Relaxed structures: TaRuPd2

In TaRuPd2, one Ru atom in 8 was replaced by Mn, Fe or Ni. All runs used one cell of 32 atoms, in which the atoms and the lattice relaxed.

TaRuPd2 (P4/mmm), relaxed in PBEsol:
{"group": "P4/mmm", "cell": {"a": 3.812, "c": 4.035}, "sites": [["Pd", "2e", 0, 0.5, 0.5], ["Ru", "1c", 0.5, 0.5, 0], ["Ta", "1a", 0, 0, 0]]}

Mn substituting for Ru in TaRuPd2 (P4/mmm), 1 in 8, spin-polarized, relaxed in PBEsol:
{"group": "I4/mmm", "cell": {"a": 10.797, "c": 8.046}, "sites": [["Mn", "2a", 0, 0, 0], ["Pd", "16k", 0.1254, 0.3746, 0.25], ["Pd", "16m", 0.1245, 0.1245, 0.2447], ["Ru", "2b", 0, 0, 0.5], ["Ru", "4c", 0, 0.5, 0], ["Ru", "8h", 0.2494, 0.2494, 0.5], ["Ta", "8i", 0, 0.2556, 0], ["Ta", "8j", 0, 0.2485, 0.5]]}

Fe substituting for Ru in TaRuPd2 (P4/mmm), 1 in 8, spin-polarized, relaxed in PBEsol:
{"group": "I4/mmm", "cell": {"a": 10.786, "c": 8.042}, "sites": [["Fe", "2a", 0, 0, 0], ["Pd", "16k", 0.1254, 0.3746, 0.25], ["Pd", "16m", 0.1243, 0.1243, 0.244], ["Ru", "2b", 0, 0, 0.5], ["Ru", "4c", 0, 0.5, 0], ["Ru", "8h", 0.2489, 0.2489, 0.5], ["Ta", "8i", 0, 0.2537, 0], ["Ta", "8j", 0, 0.2488, 0.5]]}

Fe substituting for Ru in TaRuPd2 (P4/mmm), 1 in 8, spin-polarized, relaxed in r2SCAN (doubtful):
{"group": "I4/mmm", "cell": {"a": 10.841, "c": 8.109}, "sites": [["Fe", "2a", 0, 0, 0], ["Pd", "16k", 0.1254, 0.3746, 0.25], ["Pd", "16m", 0.1244, 0.1244, 0.2431], ["Ru", "2b", 0, 0, 0.5], ["Ru", "4c", 0, 0.5, 0], ["Ru", "8h", 0.2489, 0.2489, 0.5], ["Ta", "8i", 0, 0.2573, 0], ["Ta", "8j", 0, 0.248, 0.5]]}

Ni substituting for Ru in TaRuPd2 (P4/mmm), 1 in 8, relaxed in PBEsol:
{"group": "I4/mmm", "cell": {"a": 10.774, "c": 8.041}, "sites": [["Ni", "2a", 0, 0, 0], ["Pd", "16k", 0.1253, 0.3747, 0.25], ["Pd", "16m", 0.1241, 0.1241, 0.2456], ["Ru", "2b", 0, 0, 0.5], ["Ru", "4c", 0, 0.5, 0], ["Ru", "8h", 0.2491, 0.2491, 0.5], ["Ta", "8i", 0, 0.2518, 0], ["Ta", "8j", 0, 0.2497, 0.5]]}

Ni substituting for Ru in TaRuPd2 (P4/mmm), 1 in 8, relaxed in r2SCAN:
{"group": "I4/mmm", "cell": {"a": 10.816, "c": 8.104}, "sites": [["Ni", "2a", 0, 0, 0], ["Pd", "16k", 0.1253, 0.3747, 0.25], ["Pd", "16m", 0.1241, 0.1241, 0.2449], ["Ru", "2b", 0, 0, 0.5], ["Ru", "4c", 0, 0.5, 0], ["Ru", "8h", 0.2488, 0.2488, 0.5], ["Ta", "8i", 0, 0.2521, 0], ["Ta", "8j", 0, 0.2497, 0.5]]}
